Relaxed surfaces of LiBiS2 (Fdd2)

Miller indices refer to the conventional cell with roughly a = 7.9 Å, b = 11.2 Å, c = 7.9 Å. A slab's termination, or an adsorbate's site, needn't be the most stable one. Unless it was free, the lattice is the bulk crystal's, which may come from another functional.

A (101) slab (8 Bi, 8 Li and 16 S atoms), relaxed in r2SCAN with the first 16 atoms held:
32
Lattice="5.5626 0 0 0 11.2061 0 0 0 22.8741" pbc="T T F"
S 2.805 2.785 10.026
S 0.024 5.62 10.026
S 2.791 8.422 10.011
S 0.009 11.189 10.011
Li 2.753 0 10.063
Bi 5.516 2.802 10.081
Bi 2.735 5.603 10.081
Li 5.534 8.405 10.063
S 2.8 0.017 12.807
S 0.004 2.819 12.793
Li 2.748 2.802 12.844
S 2.785 5.586 12.793
Li 5.529 5.603 12.844
S 0.018 8.388 12.807
Bi 5.511 0 12.863
Bi 2.729 8.405 12.863
S 2.797 0.053 7.369
Bi 5.511 0.081 7.409
S 0 2.818 7.427
S 2.781 5.587 7.427
Bi 2.729 8.324 7.409
S 0.015 8.351 7.369
Li 2.711 2.785 7.54
Li 5.493 5.619 7.54
Li 2.729 0.022 15.316
Li 5.511 8.383 15.316
Bi 5.527 2.741 15.42
Bi 2.746 5.663 15.42
S 2.785 2.751 15.471
S 0.004 5.653 15.471
S 2.772 8.417 15.491
S 5.554 11.194 15.491

A (010) slab (6 Bi, 6 Li and 12 S atoms), relaxed in r2SCAN:
24
Lattice="5.5626 0 0 -0.0107 5.5626 0 0 0 28.5016" pbc="T T F"
S 5.531 0 7.195
Bi 0.139 2.783 7.222
S 2.71 2.778 7.163
Li 2.817 0.024 7.374
Li 2.79 2.79 9.675
Bi 5.542 0.002 9.932
S 5.527 2.781 9.876
S 2.754 -0.001 9.979
Bi 2.765 0.007 12.839
S 5.545 0.007 12.843
S 2.762 2.789 12.85
Li 5.542 2.788 13.043
Li 5.547 0.006 15.459
S 2.768 0.008 15.651
Bi 2.759 2.788 15.663
S 5.539 2.788 15.659
S 2.749 2.781 18.523
S 5.532 0 18.625
Bi 5.536 2.783 18.57
Li 2.796 0.009 18.826
Li 2.811 2.805 21.128
Bi 0.145 0.002 21.28
S 5.525 2.782 21.306
S 2.705 5.56 21.339

A (111) slab (6 Bi, 6 Li and 12 S atoms), relaxed in r2SCAN with the first 8 atoms held:
24
Lattice="5.5626 0 0 -2.7759 6.2554 0 0 0 28.2159" pbc="T T F"
S 2.785 0.075 12.213
Li 5.529 0.067 12.266
S 0.018 2.578 13.471
Bi 2.729 2.568 13.529
S 2.8 5.117 14.732
Bi -0.052 5.077 14.774
Li -0.039 1.34 16.003
S 2.78 1.378 15.965
S 2.814 2.585 7.278
Li -0.118 2.718 7.713
Bi 2.766 4.934 8.508
S -0.001 5.063 8.453
Bi 2.762 1.345 9.609
S -0.003 1.408 9.779
Li -0.025 3.836 10.937
S 2.788 3.949 10.897
Li 2.754 3.882 17.259
S 0.002 3.754 17.362
S -0.012 0.062 18.444
Bi 2.758 0.13 18.615
S 2.775 2.651 19.797
Bi -0.022 2.785 19.757
Li 2.66 5.005 20.504
S 0.029 5.147 20.948
